Relaxed structures from a DFT study of CH2CHC(O)CHCC adsorbed on Rh(211)

They can include metastable forms and reference structures, such as a clean host or a free molecule. Learned potentials proposed many of the starting structures, and made any amorphous part.

A slab (C6H4ORh72), relaxed in rev-vdW-DF2 with the first 36 atoms held:
83
Lattice="10.4379 0 0 -2.0876 10.227 0 0 0 25" pbc="T T F"
Rh 9.394 0.852 6
Rh 7.307 2.557 6
Rh 5.219 4.261 6
Rh 3.131 5.966 6
Rh 1.044 7.67 6
Rh -1.044 9.375 6
Rh 3.479 0 6.778
Rh 1.392 1.704 6.778
Rh -0.696 3.409 6.778
Rh 7.654 5.114 6.778
Rh 5.567 6.818 6.778
Rh 3.479 8.523 6.778
Rh 5.915 0.852 7.556
Rh 3.827 2.557 7.556
Rh 1.74 4.261 7.556
Rh -0.348 5.966 7.556
Rh 8.002 7.67 7.556
Rh 5.915 9.375 7.556
Rh 0 0 8.334
Rh 8.35 1.704 8.334
Rh 6.263 3.409 8.334
Rh 4.175 5.114 8.334
Rh 2.088 6.818 8.334
Rh 0 8.523 8.334
Rh 2.436 0.852 9.112
Rh 0.348 2.557 9.112
Rh 8.698 4.261 9.112
Rh 6.611 5.966 9.112
Rh 4.523 7.67 9.112
Rh 2.436 9.375 9.112
Rh 6.959 0 9.89
Rh 4.871 1.704 9.89
Rh 2.783 3.409 9.89
Rh 0.696 5.114 9.89
Rh -1.392 6.818 9.89
Rh 6.959 8.523 9.89
Rh 7.297 2.546 10.649
Rh 5.209 4.253 10.643
Rh 9.388 0.841 10.665
Rh 3.121 5.958 10.655
Rh 1.03 7.662 10.655
Rh -1.059 9.369 10.652
Rh 1.367 1.693 11.422
Rh 9.737 3.381 11.411
Rh 7.635 5.086 11.4
Rh 5.547 6.797 11.395
Rh 3.465 8.507 11.385
Rh 1.357 10.208 11.418
Rh 5.911 0.854 12.175
Rh 3.81 2.55 12.19
Rh 1.751 4.265 12.199
Rh -0.341 5.946 12.18
Rh 7.993 7.647 12.154
Rh 5.914 9.37 12.18
Rh 8.329 1.692 13.016
Rh 6.249 3.414 13.023
Rh 4.169 5.124 13.02
Rh 2.074 6.812 13.03
Rh 10.417 0.056 13.12
Rh 0.011 8.517 13.067
Rh 8.643 4.243 13.668
Rh 6.572 5.941 13.698
Rh 4.49 7.642 13.682
Rh 2.471 9.351 13.698
Rh 2.501 0.857 13.807
Rh 0.328 2.628 13.775
Rh 4.928 1.657 14.419
Rh 2.872 3.443 14.446
Rh 4.849 10.159 14.416
Rh 0.591 5.121 14.478
Rh 8.983 6.756 14.452
Rh 6.916 8.465 14.457
C -1.438 8.722 14.656
C -1.172 10.045 14.943
C 1.665 0.645 15.812
C 0.078 2.661 15.924
C 1.403 2.078 16.015
H 9.661 1.99 16.064
C -0.064 4.091 16.218
O 2.422 2.827 16.361
H 2.35 0.178 16.53
H 9.364 4.387 16.527
H 0.725 4.516 16.863

A slab (C6H4ORh72), relaxed in rev-vdW-DF2 with the first 36 atoms held:
83
Lattice="10.4379 0 0 -2.0876 10.227 0 0 0 25" pbc="T T F"
Rh 9.394 0.852 6
Rh 7.307 2.557 6
Rh 5.219 4.261 6
Rh 3.131 5.966 6
Rh 1.044 7.67 6
Rh -1.044 9.375 6
Rh 3.479 0 6.778
Rh 1.392 1.704 6.778
Rh -0.696 3.409 6.778
Rh 7.654 5.114 6.778
Rh 5.567 6.818 6.778
Rh 3.479 8.523 6.778
Rh 5.915 0.852 7.556
Rh 3.827 2.557 7.556
Rh 1.74 4.261 7.556
Rh -0.348 5.966 7.556
Rh 8.002 7.67 7.556
Rh 5.915 9.375 7.556
Rh 0 0 8.334
Rh 8.35 1.704 8.334
Rh 6.263 3.409 8.334
Rh 4.175 5.114 8.334
Rh 2.088 6.818 8.334
Rh 0 8.523 8.334
Rh 2.436 0.852 9.112
Rh 0.348 2.557 9.112
Rh 8.698 4.261 9.112
Rh 6.611 5.966 9.112
Rh 4.523 7.67 9.112
Rh 2.436 9.375 9.112
Rh 6.959 0 9.89
Rh 4.871 1.704 9.89
Rh 2.783 3.409 9.89
Rh 0.696 5.114 9.89
Rh -1.392 6.818 9.89
Rh 6.959 8.523 9.89
Rh 9.391 0.839 10.649
Rh 5.21 4.252 10.649
Rh 3.126 5.955 10.648
Rh 1.032 7.653 10.644
Rh 7.301 2.539 10.65
Rh -1.058 9.364 10.664
Rh 1.38 1.68 11.425
Rh 9.732 3.371 11.423
Rh 7.638 5.09 11.391
Rh 5.551 6.8 11.395
Rh 3.458 8.499 11.397
Rh 1.366 10.204 11.404
Rh 5.885 0.862 12.194
Rh 3.822 2.55 12.174
Rh 1.747 4.242 12.208
Rh -0.346 5.961 12.174
Rh 7.994 7.672 12.182
Rh 5.897 9.366 12.157
Rh 6.268 3.414 13.014
Rh 4.187 5.113 13.023
Rh 2.095 6.807 13.028
Rh -0.01 8.496 13.008
Rh 0.049 0.003 13.122
Rh 8.334 1.716 13.062
Rh 2.514 0.814 13.716
Rh 8.676 4.299 13.704
Rh 6.593 5.938 13.681
Rh 4.498 7.64 13.699
Rh 2.421 9.327 13.675
Rh 0.337 2.636 13.835
Rh 4.926 1.69 14.45
Rh 0.646 5.164 14.423
Rh 8.987 6.794 14.419
Rh 2.816 3.447 14.481
Rh 6.905 8.48 14.462
Rh 4.794 10.17 14.453
C 8.797 0.342 14.666
C 10.024 0.892 14.947
O 2.3 0.531 15.77
C 0.26 1.766 15.837
C 1.708 1.651 16.038
C 3.91 2.813 16.297
H 4.409 1.804 16.396
C 2.486 2.805 16.48
H -0.325 2.352 16.555
H 4.489 3.62 16.75
H 1.98 3.591 17.049

A slab (C6H4ORh72), relaxed in rev-vdW-DF2 with the first 36 atoms held:
83
Lattice="10.4379 0 0 -2.0876 10.227 0 0 0 25" pbc="T T F"
Rh 9.394 0.852 6
Rh 7.307 2.557 6
Rh 5.219 4.261 6
Rh 3.131 5.966 6
Rh 1.044 7.67 6
Rh -1.044 9.375 6
Rh 3.479 0 6.778
Rh 1.392 1.704 6.778
Rh -0.696 3.409 6.778
Rh 7.654 5.114 6.778
Rh 5.567 6.818 6.778
Rh 3.479 8.523 6.778
Rh 5.915 0.852 7.556
Rh 3.827 2.557 7.556
Rh 1.74 4.261 7.556
Rh -0.348 5.966 7.556
Rh 8.002 7.67 7.556
Rh 5.915 9.375 7.556
Rh 0 0 8.334
Rh 8.35 1.704 8.334
Rh 6.263 3.409 8.334
Rh 4.175 5.114 8.334
Rh 2.088 6.818 8.334
Rh 0 8.523 8.334
Rh 2.436 0.852 9.112
Rh 0.348 2.557 9.112
Rh 8.698 4.261 9.112
Rh 6.611 5.966 9.112
Rh 4.523 7.67 9.112
Rh 2.436 9.375 9.112
Rh 6.959 0 9.89
Rh 4.871 1.704 9.89
Rh 2.783 3.409 9.89
Rh 0.696 5.114 9.89
Rh -1.392 6.818 9.89
Rh 6.959 8.523 9.89
Rh 7.292 2.549 10.647
Rh 3.13 5.963 10.646
Rh -1.053 9.368 10.644
Rh 9.386 0.844 10.662
Rh 5.216 4.254 10.654
Rh 1.03 7.663 10.652
Rh 1.371 1.697 11.409
Rh 9.714 3.394 11.408
Rh 7.644 5.082 11.425
Rh 5.554 6.793 11.402
Rh 3.458 8.505 11.393
Rh 1.355 10.211 11.424
Rh 5.903 0.855 12.177
Rh 3.81 2.558 12.205
Rh 1.747 4.27 12.16
Rh -0.346 5.938 12.2
Rh 7.995 7.649 12.152
Rh 5.911 9.366 12.178
Rh 8.312 1.683 12.982
Rh 6.259 3.413 13.038
Rh 4.172 5.114 13.03
Rh 2.085 6.822 13.026
Rh 10.425 0.029 13.082
Rh 0.013 8.524 13.066
Rh 0.304 2.586 13.725
Rh 6.59 5.945 13.704
Rh 4.495 7.646 13.689
Rh 2.463 9.36 13.705
Rh 8.679 4.221 13.833
Rh 2.476 0.881 13.854
Rh 4.91 1.667 14.431
Rh 2.788 3.448 14.448
Rh 0.683 5.14 14.425
Rh 4.84 10.16 14.414
Rh 9.003 6.78 14.454
Rh 6.924 8.473 14.452
C -1.399 8.765 14.662
C -1.175 10.097 14.94
H 9.253 1.445 15.721
C 9.826 2.38 15.718
C 1.436 0.878 15.785
C 0.816 2.237 15.848
C 9.072 3.617 15.865
O 1.616 3.255 16.174
H 8.036 3.484 16.206
H -0.851 4.416 16.421
H 2.089 0.602 16.623

A slab (C6H4ORh72), relaxed in rev-vdW-DF2 with the first 36 atoms held:
83
Lattice="10.4379 0 0 -2.0876 10.227 0 0 0 25" pbc="T T F"
Rh 9.394 0.852 6
Rh 7.307 2.557 6
Rh 5.219 4.261 6
Rh 3.131 5.966 6
Rh 1.044 7.67 6
Rh -1.044 9.375 6
Rh 3.479 0 6.778
Rh 1.392 1.704 6.778
Rh -0.696 3.409 6.778
Rh 7.654 5.114 6.778
Rh 5.567 6.818 6.778
Rh 3.479 8.523 6.778
Rh 5.915 0.852 7.556
Rh 3.827 2.557 7.556
Rh 1.74 4.261 7.556
Rh -0.348 5.966 7.556
Rh 8.002 7.67 7.556
Rh 5.915 9.375 7.556
Rh 0 0 8.334
Rh 8.35 1.704 8.334
Rh 6.263 3.409 8.334
Rh 4.175 5.114 8.334
Rh 2.088 6.818 8.334
Rh 0 8.523 8.334
Rh 2.436 0.852 9.112
Rh 0.348 2.557 9.112
Rh 8.698 4.261 9.112
Rh 6.611 5.966 9.112
Rh 4.523 7.67 9.112
Rh 2.436 9.375 9.112
Rh 6.959 0 9.89
Rh 4.871 1.704 9.89
Rh 2.783 3.409 9.89
Rh 0.696 5.114 9.89
Rh -1.392 6.818 9.89
Rh 6.959 8.523 9.89
Rh 9.379 0.849 10.647
Rh 7.294 2.549 10.65
Rh 5.214 4.256 10.646
Rh -1.05 9.361 10.633
Rh 3.121 5.957 10.661
Rh 1.029 7.65 10.662
Rh 1.377 1.693 11.405
Rh 9.739 3.385 11.432
Rh 7.641 5.084 11.403
Rh 5.552 6.799 11.396
Rh 3.463 8.498 11.39
Rh 1.368 10.199 11.399
Rh 5.91 0.854 12.171
Rh 3.81 2.561 12.173
Rh 1.728 4.264 12.217
Rh -0.341 5.961 12.223
Rh 8.001 7.643 12.157
Rh 5.903 9.369 12.171
Rh 8.322 1.7 13.011
Rh 6.251 3.417 13.04
Rh 4.165 5.11 13.03
Rh 8.345 10.224 12.994
Rh 2.07 6.801 13.051
Rh 0.015 8.523 13.071
Rh 8.644 4.275 13.69
Rh 6.593 5.961 13.707
Rh 4.496 7.64 13.687
Rh 2.462 9.343 13.697
Rh 2.502 0.793 13.776
Rh 0.327 2.513 13.804
Rh 4.893 1.64 14.405
Rh 2.849 3.379 14.428
Rh 6.934 8.495 14.434
Rh 4.844 10.161 14.411
Rh 0.572 5.059 14.542
Rh 9.015 6.879 14.478
C -1.458 9.024 14.648
C 0.966 0.15 14.955
C 0.262 1.262 15.601
H 9.67 1.088 15.941
C 0.904 2.511 16.012
O 2.203 2.616 16.193
C 0.084 3.712 16.301
H 9.442 3.557 16.387
C 0.654 4.945 16.692
H 1.712 4.988 16.964
H 0.01 5.704 17.142

A slab (C6H4ORh72), relaxed in rev-vdW-DF2 with the first 36 atoms held:
83
Lattice="10.4379 0 0 -2.0876 10.227 0 0 0 25" pbc="T T F"
Rh 9.394 0.852 6
Rh 7.307 2.557 6
Rh 5.219 4.261 6
Rh 3.131 5.966 6
Rh 1.044 7.67 6
Rh -1.044 9.375 6
Rh 3.479 0 6.778
Rh 1.392 1.704 6.778
Rh -0.696 3.409 6.778
Rh 7.654 5.114 6.778
Rh 5.567 6.818 6.778
Rh 3.479 8.523 6.778
Rh 5.915 0.852 7.556
Rh 3.827 2.557 7.556
Rh 1.74 4.261 7.556
Rh -0.348 5.966 7.556
Rh 8.002 7.67 7.556
Rh 5.915 9.375 7.556
Rh 0 0 8.334
Rh 8.35 1.704 8.334
Rh 6.263 3.409 8.334
Rh 4.175 5.114 8.334
Rh 2.088 6.818 8.334
Rh 0 8.523 8.334
Rh 2.436 0.852 9.112
Rh 0.348 2.557 9.112
Rh 8.698 4.261 9.112
Rh 6.611 5.966 9.112
Rh 4.523 7.67 9.112
Rh 2.436 9.375 9.112
Rh 6.959 0 9.89
Rh 4.871 1.704 9.89
Rh 2.783 3.409 9.89
Rh 0.696 5.114 9.89
Rh -1.392 6.818 9.89
Rh 6.959 8.523 9.89
Rh 9.392 0.838 10.622
Rh 7.286 2.552 10.624
Rh 5.199 4.255 10.647
Rh 3.128 5.965 10.637
Rh -1.043 9.345 10.624
Rh 1.035 7.651 10.656
Rh 1.378 1.686 11.409
Rh 9.724 3.394 11.421
Rh 7.643 5.096 11.424
Rh 5.551 6.802 11.406
Rh 3.462 8.507 11.405
Rh 1.371 10.203 11.402
Rh 5.9 0.869 12.193
Rh 3.831 2.551 12.202
Rh 1.742 4.265 12.175
Rh -0.369 5.95 12.204
Rh 7.996 7.682 12.191
Rh 5.913 9.364 12.174
Rh 8.333 1.708 12.968
Rh 6.256 3.419 12.964
Rh 4.177 5.121 13.04
Rh 2.088 6.81 13.037
Rh -0.004 8.514 13.031
Rh -2.042 10.192 13.012
Rh 2.484 0.845 13.719
Rh 6.597 5.986 13.703
Rh 4.513 7.651 13.707
Rh 2.415 9.367 13.692
Rh 0.348 2.524 13.822
Rh 8.626 4.245 13.826
C 9.613 1.052 14.438
Rh 2.731 3.386 14.408
Rh 0.655 5.069 14.415
Rh 8.994 6.806 14.433
Rh 4.902 1.762 14.512
Rh 6.958 8.589 14.539
Rh 4.787 10.174 14.45
C 8.817 0.309 15.333
O 8.146 3.158 15.743
C 7.322 2.248 16.055
C 7.753 0.818 16.166
C 5.906 2.577 16.269
H 5.713 3.654 16.314
C 4.881 1.668 16.655
H 7.403 0.25 17.033
H 5.111 0.644 16.956
H 3.963 2.077 17.083
